Relaxed structures from a DFT study of Cu at the coincidence interface of Al(111) with Al2-terminated α-Al2O3(0001)

They can include metastable forms and reference structures, such as a clean host or a free molecule. Learned potentials proposed many of the starting structures, and made any amorphous part.

A periodic cell (255 Al and 1 Cu atoms), relaxed in r2SCAN:
256
Lattice="15.9786 0 0 0 15.9786 0 0 0 15.9786" pbc="T T T"
Al 0.007 0 0.001
Al 3.994 0 0.001
Al 7.98 0 0.001
Cu 11.983 0 0.001
Al 1.996 1.996 0.001
Al 5.992 1.996 0.001
Al 10.014 1.967 0.003
Al 13.952 1.967 0.003
Al 3.994 3.994 -0.001
Al 7.996 3.987 0.003
Al 11.983 3.999 0.003
Al 15.971 3.987 0.003
Al 1.993 5.989 0.001
Al 5.994 5.989 0.001
Al 9.986 5.991 0.002
Al 13.98 5.991 0.002
Al -0.001 7.989 0.001
Al 3.994 7.989 0.001
Al 7.988 7.989 0.001
Al 11.983 7.989 0.001
Al 1.993 9.99 0.001
Al 5.994 9.989 0.001
Al 9.986 9.988 -0.001
Al 13.98 9.988 -0.001
Al 3.994 11.985 0.002
Al 7.995 11.992 -0.001
Al 15.971 11.992 -0.001
Al 1.996 13.982 0.001
Al 5.992 13.983 0.001
Al 10.014 14.012 -0.002
Al 1.996 0 1.997
Al 5.992 0 1.997
Al 10.014 0.002 1.967
Al 13.951 0.002 1.967
Al 3.994 1.997 1.997
Al 7.996 1.991 1.991
Al 11.983 1.968 1.968
Al 15.97 1.991 1.991
Al 1.993 3.993 1.999
Al 5.994 3.992 1.999
Al 9.991 3.985 1.993
Al 13.975 3.985 1.992
Al 3.994 5.991 1.998
Al 7.991 5.989 1.999
Al 11.983 5.991 1.999
Al 15.975 5.989 1.999
Al 1.995 7.989 1.998
Al 5.993 7.989 1.998
Al 9.987 7.989 1.999
Al 13.979 7.989 1.999
Al 3.994 9.987 1.996
Al 7.99 9.989 1.998
Al 11.983 9.987 1.998
Al 15.976 9.989 1.998
Al 1.994 11.987 1.997
Al 5.994 11.987 1.997
Al 9.992 11.993 1.993
Al 13.974 11.993 1.993
Al 3.994 13.984 1.996
Al 7.998 13.987 1.992
Al 11.983 14.011 1.968
Al 15.968 13.987 1.992
Al 3.994 -0.001 3.994
Al 7.995 0.002 3.988
Al 11.983 0.002 3.999
Al 15.971 0.002 3.988
Al 1.993 1.998 3.993
Al 5.994 1.998 3.993
Al 9.991 1.992 3.986
Al 13.975 1.992 3.986
Al 3.994 3.994 3.995
Al 7.992 3.993 3.993
Al 11.983 3.988 3.988
Al 15.974 3.993 3.993
Al 1.996 5.991 3.996
Al 5.992 5.991 3.996
Al 9.985 5.99 3.994
Al 13.981 5.99 3.994
Al 3.994 7.988 3.994
Al 7.991 7.988 3.995
Al 11.983 7.989 3.996
Al 15.975 7.988 3.995
Al 1.996 9.987 3.996
Al 5.992 9.987 3.996
Al 9.987 9.988 3.994
Al 13.979 9.988 3.994
Al 3.994 11.986 3.994
Al 7.992 11.986 3.993
Al 11.983 11.989 3.991
Al 15.974 11.986 3.993
Al 1.994 13.982 3.992
Al 5.994 13.982 3.992
Al 9.992 13.986 3.986
Al 13.974 13.986 3.986
Al 1.993 0 5.99
Al 5.994 0 5.99
Al 9.986 0.001 5.991
Al 13.98 0.001 5.991
Al 3.994 1.998 5.991
Al 7.991 1.999 5.99
Al 11.983 1.999 5.991
Al 15.975 1.999 5.99
Al 1.996 3.995 5.992
Al 5.992 3.995 5.992
Al 9.985 3.994 5.99
Al 13.981 3.994 5.99
Al 3.994 5.991 5.991
Al 7.991 5.992 5.992
Al 11.983 5.989 5.989
Al 15.975 5.992 5.992
Al 1.995 7.989 5.992
Al 5.992 7.989 5.992
Al 9.987 7.989 5.991
Al 13.979 7.989 5.991
Al 3.994 9.987 5.993
Al 7.99 9.986 5.993
Al 11.983 9.989 5.99
Al 15.976 9.986 5.993
Al 1.996 11.984 5.993
Al 5.992 11.984 5.993
Al 9.987 11.985 5.991
Al 13.979 11.985 5.991
Al 3.994 13.983 5.992
Al 7.99 13.981 5.99
Al 11.983 13.981 5.993
Al 15.976 13.981 5.99
Al -0.001 0 7.99
Al 3.994 0 7.99
Al 7.988 0 7.99
Al 11.983 0 7.99
Al 1.995 1.997 7.989
Al 5.993 1.997 7.989
Al 9.987 1.998 7.989
Al 13.979 1.998 7.989
Al 3.994 3.994 7.988
Al 7.991 3.995 7.989
Al 11.983 3.996 7.99
Al 15.975 3.995 7.989
Al 1.995 5.992 7.989
Al 5.992 5.992 7.989
Al 9.987 5.99 7.989
Al 13.979 5.99 7.989
Al 3.994 7.989 7.99
Al 7.992 7.989 7.99
Al 11.983 7.989 7.99
Al 15.975 7.989 7.99
Al 1.995 9.987 7.991
Al 5.992 9.987 7.991
Al 9.987 9.989 7.991
Al 13.979 9.989 7.991
Al 3.994 11.985 7.992
Al 7.991 11.984 7.991
Al 11.983 11.983 7.99
Al 15.975 11.984 7.991
Al 1.995 13.982 7.991
Al 5.993 13.982 7.991
Al 9.987 13.981 7.991
Al 13.979 13.981 7.991
Al 1.993 0 9.99
Al 5.994 0 9.99
Al 9.986 -0.001 9.989
Al 13.98 -0.001 9.989
Al 3.994 1.996 9.988
Al 7.99 1.998 9.99
Al 11.983 1.998 9.987
Al 15.976 1.998 9.99
Al 1.996 3.995 9.987
Al 5.992 3.995 9.987
Al 9.987 3.994 9.989
Al 13.979 3.994 9.989
Al 3.994 5.992 9.987
Al 7.99 5.992 9.987
Al 11.983 5.989 9.99
Al 15.976 5.992 9.987
Al 1.995 7.99 9.988
Al 5.992 7.99 9.988
Al 9.987 7.99 9.989
Al 13.979 7.99 9.989
Al 3.994 9.988 9.989
Al 7.991 9.987 9.988
Al 11.983 9.99 9.991
Al 15.975 9.987 9.988
Al 1.996 11.984 9.988
Al 5.992 11.984 9.988
Al 9.985 11.985 9.989
Al 13.981 11.985 9.989
Al 3.994 13.981 9.989
Al 7.991 13.98 9.99
Al 11.983 13.98 9.989
Al 15.975 13.98 9.99
Al 3.994 0.002 11.986
Al 1.994 1.996 11.987
Al 5.994 1.996 11.987
Al 9.992 1.993 11.994
Al 13.974 1.993 11.994
Al 3.994 3.993 11.986
Al 7.992 3.993 11.987
Al 11.983 3.99 11.989
Al 15.974 3.993 11.987
Al 1.996 5.992 11.984
Al 5.992 5.992 11.984
Al 9.987 5.991 11.986
Al 13.979 5.991 11.985
Al 3.994 7.991 11.985
Al 7.991 7.991 11.985
Al 11.983 7.989 11.983
Al 15.975 7.991 11.985
Al 1.996 9.988 11.984
Al 5.992 9.988 11.984
Al 9.985 9.989 11.985
Al 13.981 9.989 11.985
Al 3.994 11.985 11.985
Al 7.992 11.986 11.987
Al 11.983 11.991 11.992
Al 15.974 11.986 11.987
Al 1.993 13.981 11.987
Al 5.994 13.981 11.987
Al 9.991 13.987 11.994
Al 13.975 13.987 11.994
Al 7.996 15.977 11.992
Al 11.983 15.977 11.981
Al 15.971 15.977 11.992
Al 1.996 0 13.983
Al 5.992 0 13.983
Al 3.994 1.995 13.984
Al 7.998 1.992 13.988
Al 11.983 1.968 14.011
Al 15.968 1.992 13.988
Al 1.994 3.992 13.983
Al 5.994 3.992 13.983
Al 9.992 3.986 13.987
Al 13.974 3.986 13.987
Al 3.994 5.992 13.984
Al 7.99 5.99 13.982
Al 11.983 5.992 13.982
Al 15.976 5.99 13.982
Al 1.995 7.99 13.982
Al 5.993 7.99 13.982
Al 9.987 7.99 13.981
Al 13.979 7.99 13.981
Al 3.994 9.988 13.982
Al 7.991 9.99 13.98
Al 11.983 9.988 13.981
Al 15.975 9.99 13.98
Al 1.993 11.986 13.981
Al 5.994 11.986 13.981
Al 9.991 11.994 13.987
Al 13.975 11.994 13.987
Al 3.994 13.982 13.982
Al 7.996 13.988 13.988
Al 11.983 14.011 14.012
Al 15.97 13.988 13.988
Al 10.014 15.977 14.013
Al 13.952 15.977 14.013
Al 11.983 11.98 15.977
Al 13.952 14.012 15.977

A periodic cell (256 Al and 1 Cu atoms), relaxed in r2SCAN:
257
Lattice="15.9786 0 0 0 15.9786 0 0 0 15.9786" pbc="T T T"
Al 9.986 1.998 -0.001
Al 9.986 -0.001 1.998
Cu 1.994 2.003 1.988
Al 4.295 1.995 2.001
Al 7.992 1.997 1.998
Al 11.979 1.997 1.998
Al 15.673 1.996 2.001
Al 6.034 4.04 1.999
Al 9.986 3.996 1.997
Al 13.936 4.041 1.999
Al 1.997 4.3 1.998
Al 4.04 6.037 2
Al 8.004 6.009 1.998
Al 11.967 6.009 1.998
Al 15.932 6.036 2
Al 1.996 7.993 2
Al 6.008 8.007 1.997
Al 9.986 7.997 1.999
Al 13.963 8.006 1.997
Al 3.996 9.987 1.998
Al 7.995 9.987 1.998
Al 11.976 9.987 1.998
Al 15.976 9.987 1.998
Al 1.996 11.982 1.996
Al 6.008 11.967 1.998
Al 9.986 11.977 1.997
Al 13.963 11.968 1.998
Al 4.039 13.939 1.996
Al 15.933 13.939 1.996
Al 8.005 13.965 1.997
Al 11.967 13.964 1.997
Al 1.997 15.681 2.003
Al 6.035 15.933 1.997
Al 13.935 15.932 1.997
Al 6.036 1.998 4.042
Al 9.986 1.997 3.997
Al 13.935 1.998 4.042
Al 4.011 4.016 4.015
Al 7.999 4 4.001
Al 11.972 4 4.001
Al 15.961 4.015 4.015
Al 1.996 6.038 4.044
Al 6.003 6.004 4.006
Al 9.986 5.999 4
Al 13.969 6.004 4.006
Al 4 8.003 4.002
Al 7.993 7.995 4.001
Al 11.979 7.995 4.001
Al 15.971 8.003 4.002
Al 1.996 9.986 3.999
Al 5.998 9.986 4.001
Al 9.986 9.987 3.999
Al 13.973 9.986 4.001
Al 3.998 11.973 4.002
Al 7.995 11.978 4.001
Al 11.976 11.978 4.001
Al 15.973 11.973 4.002
Al 1.996 13.937 4.042
Al 6.003 13.969 4.004
Al 9.986 13.975 4
Al 13.968 13.969 4.004
Al 4.019 15.956 4.018
Al 8 15.974 4
Al 11.971 15.974 4
Al 15.953 15.956 4.018
Al 1.997 1.993 4.29
Al 4.038 1.999 6.035
Al 8.005 1.998 6.01
Al 11.967 1.998 6.01
Al 15.933 1.999 6.034
Al 1.996 4.041 6.035
Al 6.003 4.006 6.004
Al 9.986 4 5.999
Al 13.969 4.006 6.004
Al 4.003 6.005 6.006
Al 7.991 5.996 5.997
Al 11.98 5.996 5.997
Al 15.968 6.005 6.006
Al 1.996 8.007 6.01
Al 5.994 7.993 5.998
Al 9.986 7.992 5.998
Al 13.978 7.993 5.998
Al 3.998 9.986 6
Al 7.992 9.986 5.999
Al 11.979 9.986 5.999
Al 15.973 9.986 6
Al 1.996 11.966 6.013
Al 5.995 11.98 5.997
Al 9.986 11.979 5.999
Al 13.977 11.98 5.997
Al 4.002 13.967 6.007
Al 7.991 13.979 5.995
Al 11.98 13.979 5.995
Al 15.969 13.967 6.007
Al 1.996 15.933 6.036
Al 6.003 15.97 6.005
Al 9.986 15.974 5.999
Al 13.968 15.97 6.005
Al 1.996 1.999 7.992
Al 6.008 1.997 8.006
Al 9.986 1.998 7.997
Al 13.963 1.997 8.006
Al 4 4.002 8.002
Al 7.993 4 7.995
Al 11.979 4 7.995
Al 15.971 4.002 8.002
Al 1.996 6.009 8.006
Al 5.994 5.997 7.993
Al 9.986 5.997 7.992
Al 13.977 5.998 7.993
Al 3.998 7.995 7.995
Al 7.99 7.991 7.991
Al 11.982 7.991 7.991
Al 15.973 7.995 7.995
Al 1.996 9.987 7.996
Al 5.995 9.986 7.993
Al 9.986 9.986 7.995
Al 13.977 9.986 7.993
Al 3.998 11.979 7.995
Al 7.991 11.981 7.993
Al 11.981 11.981 7.993
Al 15.973 11.979 7.995
Al 1.996 13.961 8.007
Al 5.995 13.977 7.994
Al 9.986 13.975 7.995
Al 13.977 13.977 7.994
Al 3.998 15.972 8.001
Al 7.995 15.973 7.996
Al 11.976 15.973 7.996
Al 15.973 15.972 8.001
Al 3.996 1.997 9.987
Al 7.995 1.998 9.987
Al 11.976 1.997 9.987
Al 15.976 1.997 9.987
Al 1.996 3.999 9.986
Al 5.998 4.001 9.986
Al 9.986 3.998 9.987
Al 13.973 4.001 9.986
Al 3.998 5.999 9.987
Al 7.992 5.998 9.986
Al 11.979 5.998 9.986
Al 15.973 5.999 9.987
Al 1.996 7.996 9.987
Al 5.995 7.992 9.986
Al 9.986 7.995 9.987
Al 13.977 7.992 9.986
Al 3.996 9.987 9.987
Al 7.991 9.987 9.987
Al 11.98 9.987 9.987
Al 15.975 9.987 9.987
Al 1.996 11.978 9.987
Al 5.995 11.981 9.988
Al 9.986 11.979 9.988
Al 13.977 11.981 9.988
Al 3.998 13.974 9.987
Al 7.992 13.975 9.988
Al 11.979 13.975 9.988
Al 15.973 13.974 9.987
Al 1.996 15.975 9.987
Al 5.998 15.973 9.988
Al 9.986 15.975 9.987
Al 13.973 15.973 9.988
Al 1.996 1.996 11.981
Al 6.008 1.998 11.967
Al 9.986 1.997 11.977
Al 13.963 1.998 11.967
Al 3.998 4.001 11.973
Al 7.995 4 11.979
Al 11.977 4 11.979
Al 15.973 4.001 11.973
Al 1.996 6.012 11.967
Al 5.994 5.996 11.981
Al 9.986 5.998 11.98
Al 13.977 5.996 11.981
Al 3.998 7.995 11.979
Al 7.991 7.992 11.982
Al 11.981 7.992 11.981
Al 15.974 7.995 11.979
Al 1.996 9.987 11.978
Al 5.995 9.988 11.982
Al 9.986 9.987 11.979
Al 13.977 9.987 11.982
Al 3.998 11.979 11.979
Al 7.99 11.983 11.983
Al 11.981 11.983 11.983
Al 15.973 11.979 11.979
Al 1.996 13.964 11.967
Al 5.994 13.976 11.981
Al 9.986 13.976 11.982
Al 13.978 13.976 11.981
Al 4 15.971 11.971
Al 7.993 15.974 11.979
Al 11.979 15.973 11.979
Al 15.971 15.971 11.971
Al 4.041 1.996 13.937
Al 15.931 1.996 13.937
Al 1.996 4.042 13.936
Al 1.996 15.929 13.936
Al 8.004 1.997 13.965
Al 11.967 1.997 13.965
Al 6.003 4.004 13.969
Al 9.986 4 13.976
Al 13.969 4.004 13.969
Al 4.003 6.006 13.968
Al 7.991 5.995 13.979
Al 11.98 5.995 13.979
Al 15.968 6.006 13.968
Al 1.996 8.007 13.962
Al 5.995 7.993 13.978
Al 9.986 7.994 13.976
Al 13.977 7.993 13.978
Al 3.998 9.987 13.975
Al 7.992 9.987 13.976
Al 11.979 9.987 13.976
Al 15.973 9.987 13.975
Al 1.996 11.968 13.965
Al 5.994 11.981 13.976
Al 9.986 11.982 13.976
Al 13.977 11.981 13.976
Al 4.003 13.968 13.969
Al 7.991 13.977 13.978
Al 11.98 13.977 13.978
Al 15.968 13.968 13.969
Al 6.003 15.968 13.97
Al 9.986 15.974 13.975
Al 13.969 15.968 13.97
Al 1.997 1.998 15.671
Al 6.034 1.997 15.934
Al 13.937 1.997 15.934
Al 1.996 6.037 15.933
Al 1.996 13.939 15.932
Al 4.016 4.015 15.959
Al 7.999 3.999 15.975
Al 11.972 3.999 15.975
Al 15.956 4.014 15.959
Al 6.003 6.004 15.97
Al 9.986 5.998 15.974
Al 13.969 6.004 15.97
Al 3.998 8.001 15.973
Al 7.995 7.995 15.974
Al 11.977 7.995 15.974
Al 15.973 8.001 15.973
Al 1.996 9.988 15.975
Al 5.998 9.988 15.973
Al 9.986 9.986 15.976
Al 13.973 9.988 15.973
Al 4 11.972 15.972
Al 7.993 11.979 15.974
Al 11.979 11.979 15.974
Al 15.971 11.972 15.972
Al 6.003 13.97 15.968
Al 9.986 13.975 15.974
Al 13.969 13.97 15.968
Al 4.01 15.959 15.959
Al 7.999 15.973 15.974
Al 11.972 15.973 15.974
Al 15.962 15.96 15.959

A periodic cell (111 Al, 1 Cu and 48 O atoms), relaxed in r2SCAN with the first 32 atoms held:
160
Lattice="8.4746 4.8928 0 -8.4746 4.8928 0 0 0 24.939" pbc="T T T"
Al 4.231 2.443 0.05
Al -0.007 4.89 0.05
Al 8.468 4.89 0.05
Al 4.231 7.336 0.05
O -1.29 0.753 21.197
O -5.527 3.199 21.197
O -2.948 3.177 21.197
O 2.947 3.199 21.197
O -0.02 3.4 21.197
O -7.185 5.623 21.197
O -1.29 5.646 21.197
O 1.29 5.623 21.197
O -4.257 5.847 21.197
O 4.218 5.847 21.197
O -2.948 8.069 21.197
O -0.02 8.293 21.197
Al 1.406 2.443 21.982
Al -2.832 4.89 21.982
Al 5.643 4.89 21.982
Al 1.406 7.336 21.982
Al 4.231 2.443 22.5
Al -0.007 4.89 22.5
Al 8.468 4.89 22.5
Al 4.231 7.336 22.5
Al 1.406 2.443 24.58
Al -2.832 4.89 24.58
Al 5.643 4.89 24.58
Al 1.406 7.336 24.58
Al -1.419 2.443 24.854
Al -5.656 4.89 24.854
Al 2.818 4.89 24.854
Al -1.419 7.336 24.854
Al 0.001 1.647 2.241
Al 2.782 1.623 2.236
Al 1.416 4.044 2.24
Al -4.235 4.092 2.242
Al -1.455 4.07 2.234
Al 4.239 4.093 2.242
Al 7.02 4.069 2.234
Al -2.822 6.492 2.24
Al 0.001 6.54 2.242
Al 2.783 6.514 2.236
Al 5.653 6.492 2.239
Al 1.415 8.937 2.24
Al -0.026 3.247 4.548
Al -4.262 5.694 4.548
Al 1.395 5.69 4.549
Al 4.213 5.697 4.547
Al -0.027 8.142 4.546
Al -2.84 3.244 4.557
Al 2.811 3.252 4.553
Al -7.078 5.691 4.55
Al -1.427 5.7 4.554
Al 7.048 5.704 4.552
Al -2.84 8.136 4.55
Al 2.811 8.148 4.551
Al -1.431 2.433 6.869
Al 1.393 2.423 6.87
Al -5.67 4.873 6.859
Al -2.846 4.869 6.885
Al -0.025 4.875 6.872
Al 2.805 4.873 6.853
Al 5.629 4.873 6.863
Al -4.258 7.323 6.868
Al -1.435 7.321 6.861
Al 1.387 7.321 6.861
Al 4.218 7.328 6.872
Al -0.021 9.772 6.865
Al -0.03 1.602 9.188
Al -4.256 4.034 9.21
Al -1.465 4.035 9.224
Al 1.369 4.052 9.185
Al 4.204 4.056 9.177
Al 7.039 4.067 9.19
Al -5.654 6.485 9.197
Al -2.856 6.511 9.195
Al -0.049 6.482 9.187
Al 2.79 6.495 9.163
Al 5.619 6.514 9.19
Al 1.384 8.949 9.179
Cu -2.825 3.199 11.412
Al 1.432 0.827 11.472
Al -1.521 0.884 11.495
Al -0.085 3.206 11.487
Al 2.759 3.271 11.467
Al 5.67 3.275 11.475
Al -4.22 5.544 11.515
Al -1.514 5.645 11.497
Al 1.438 5.712 11.467
Al 4.213 5.675 11.457
Al -0.033 8.074 11.472
Al 2.763 8.148 11.465
Al -4.201 2.492 13.454
Al 0.016 4.894 13.511
Al 8.448 4.893 13.495
Al -4.252 7.32 13.496
Al -1.394 2.457 13.834
Al -5.671 4.89 13.846
Al 2.833 4.913 13.844
Al -1.423 7.331 13.843
O -0.005 1.499 14.788
O -2.934 1.712 14.755
O 2.935 1.695 14.785
O -4.236 3.949 14.769
O 4.23 3.947 14.776
O -1.299 4.142 14.782
O 7.172 4.141 14.782
O 1.3 4.15 14.789
O -0.006 6.391 14.785
O -2.945 6.593 14.787
O 2.944 6.596 14.777
O 1.29 9.039 14.783
Al 1.409 2.449 15.549
Al -2.827 4.893 15.548
Al 5.645 4.901 15.536
Al 1.412 7.34 15.543
Al 4.235 2.449 16.107
Al -0.003 4.894 16.113
Al 8.471 4.893 16.107
Al 4.229 7.341 16.087
O 1.405 0.955 16.925
O 0.118 3.196 16.925
O 2.703 3.19 16.924
O -2.834 3.401 16.916
O 5.642 3.402 16.922
O -4.12 5.641 16.922
O -1.536 5.636 16.923
O 4.358 5.644 16.912
O 6.937 5.638 16.918
O 1.407 5.849 16.924
O 0.117 8.088 16.924
O 2.702 8.085 16.918
Al -1.42 2.447 17.702
Al -5.654 4.892 17.704
Al 2.824 4.895 17.702
Al -1.417 7.34 17.705
Al 1.407 2.446 18.215
Al -2.832 4.892 18.213
Al 5.646 4.892 18.207
Al 1.407 7.339 18.211
O -2.709 1.696 19.056
O -0.124 1.702 19.058
O -1.423 3.937 19.057
O -6.945 4.142 19.058
O -4.361 4.148 19.058
O 1.529 4.142 19.059
O 4.114 4.151 19.056
O -5.659 6.384 19.059
O 2.817 6.384 19.056
O -2.709 6.589 19.058
O -0.124 6.595 19.058
O -1.422 8.831 19.057
Al 4.232 2.446 19.834
Al -0.006 4.891 19.835
Al 8.469 4.891 19.834
Al 4.232 7.337 19.833
Al -1.419 2.444 20.363
Al -5.656 4.89 20.364
Al 2.818 4.89 20.364
Al -1.419 7.337 20.364

A periodic cell (111 Al, 1 Cu and 48 O atoms), relaxed in r2SCAN with the first 32 atoms held:
160
Lattice="8.4746 4.8928 0 -8.4746 4.8928 0 0 0 24.939" pbc="T T T"
Al 4.231 2.443 0.05
Al -0.007 4.89 0.05
Al 8.468 4.89 0.05
Al 4.231 7.336 0.05
O -1.29 0.753 21.197
O -5.527 3.199 21.197
O -2.948 3.177 21.197
O 2.947 3.199 21.197
O -0.02 3.4 21.197
O -7.185 5.623 21.197
O -1.29 5.646 21.197
O 1.29 5.623 21.197
O -4.257 5.847 21.197
O 4.218 5.847 21.197
O -2.948 8.069 21.197
O -0.02 8.293 21.197
Al 1.406 2.443 21.982
Al -2.832 4.89 21.982
Al 5.643 4.89 21.982
Al 1.406 7.336 21.982
Al 4.231 2.443 22.5
Al -0.007 4.89 22.5
Al 8.468 4.89 22.5
Al 4.231 7.336 22.5
Al 1.406 2.443 24.58
Al -2.832 4.89 24.58
Al 5.643 4.89 24.58
Al 1.406 7.336 24.58
Al -1.419 2.443 24.854
Al -5.656 4.89 24.854
Al 2.818 4.89 24.854
Al -1.419 7.336 24.854
Al 2.792 1.628 2.234
Al 0.011 1.652 2.239
Al 1.424 4.048 2.238
Al -4.227 4.1 2.239
Al -1.445 4.075 2.234
Al 4.248 4.1 2.239
Al 7.029 4.076 2.237
Al -2.814 6.497 2.235
Al 0.012 6.546 2.239
Al 2.79 6.522 2.232
Al 5.662 6.497 2.24
Al 1.425 8.945 2.237
Al -5.65 3.266 4.546
Al -2.822 3.253 4.548
Al -4.249 5.704 4.541
Al -1.411 5.71 4.547
Al 1.409 5.702 4.544
Al 4.225 5.706 4.542
Al -2.827 8.146 4.544
Al -0.011 8.156 4.548
Al -1.41 0.82 4.559
Al -0.012 3.254 4.555
Al 2.822 3.263 4.552
Al -7.068 5.702 4.556
Al -5.648 4.889 6.846
Al 2.816 4.887 6.85
Al -0.004 0.023 6.892
Al -4.231 2.444 6.859
Al -1.395 2.43 6.886
Al 1.388 2.429 6.894
Al 4.227 2.443 6.858
Al -2.822 4.883 6.859
Al -0.003 4.897 6.857
Al 5.644 4.887 6.852
Al -1.414 7.346 6.851
Al 1.409 7.343 6.858
Al -2.795 1.636 9.171
Cu -0.016 1.594 9.232
Al 2.788 1.627 9.166
Al -1.394 4.038 9.171
Al 1.387 4.045 9.167
Al -7.087 4.112 9.172
Al -4.243 4.065 9.164
Al 4.226 4.069 9.163
Al 7.082 4.104 9.17
Al -2.835 6.528 9.165
Al -0.011 6.518 9.16
Al 2.826 6.519 9.166
Al -1.44 0.846 11.433
Al 1.429 0.848 11.438
Al -0.001 3.201 11.433
Al -5.707 3.297 11.461
Al -2.793 3.29 11.475
Al 2.785 3.29 11.466
Al 5.694 3.291 11.458
Al -4.259 5.664 11.455
Al -1.462 5.72 11.453
Al 1.452 5.717 11.453
Al 4.245 5.664 11.455
Al -0.004 8.083 11.47
Al 4.235 2.449 13.498
Al -0.008 4.889 13.492
Al 8.463 4.888 13.489
Al 4.226 7.343 13.498
Al -1.429 2.444 13.833
Al -5.655 4.89 13.841
Al 2.819 4.887 13.838
Al -1.417 7.336 13.838
O -0.012 1.496 14.77
O -4.248 3.942 14.787
O 4.229 3.942 14.785
O -1.302 4.137 14.778
O 1.291 4.141 14.778
O 7.171 4.141 14.78
O -0.009 6.386 14.78
O -5.541 6.585 14.779
O -2.945 6.59 14.78
O 2.934 6.585 14.779
O 5.528 6.588 14.782
O 1.29 9.039 14.778
Al 1.403 2.442 15.541
Al -2.83 4.89 15.545
Al 5.643 4.891 15.547
Al 1.405 7.337 15.543
Al 4.23 2.444 16.107
Al -0.006 4.889 16.104
Al 8.467 4.89 16.102
Al 4.231 7.336 16.108
O 1.401 0.952 16.918
O 0.115 3.191 16.92
O 2.699 3.187 16.922
O -2.834 3.398 16.922
O 5.64 3.398 16.923
O -4.122 5.639 16.922
O -1.538 5.632 16.921
O 4.353 5.639 16.923
O 6.937 5.633 16.921
O 1.403 5.844 16.921
O 0.115 8.085 16.92
O 2.698 8.079 16.921
Al -1.419 2.443 17.704
Al -5.657 4.89 17.703
Al 2.818 4.89 17.705
Al -1.419 7.336 17.704
Al 1.405 2.444 18.211
Al -2.832 4.889 18.213
Al 5.643 4.89 18.213
Al 1.406 7.336 18.211
O -2.709 1.694 19.058
O -0.125 1.7 19.057
O -1.423 3.936 19.058
O -6.947 4.141 19.057
O -4.362 4.146 19.058
O 1.527 4.14 19.057
O 4.112 4.146 19.058
O -5.661 6.382 19.057
O 2.814 6.382 19.058
O -2.71 6.586 19.058
O -0.125 6.593 19.057
O -1.423 8.829 19.058
Al 4.23 2.443 19.835
Al -0.007 4.89 19.835
Al 8.468 4.89 19.834
Al 4.23 7.336 19.835
Al -1.419 2.444 20.365
Al -5.656 4.889 20.364
Al 2.818 4.89 20.365
Al -1.419 7.336 20.365
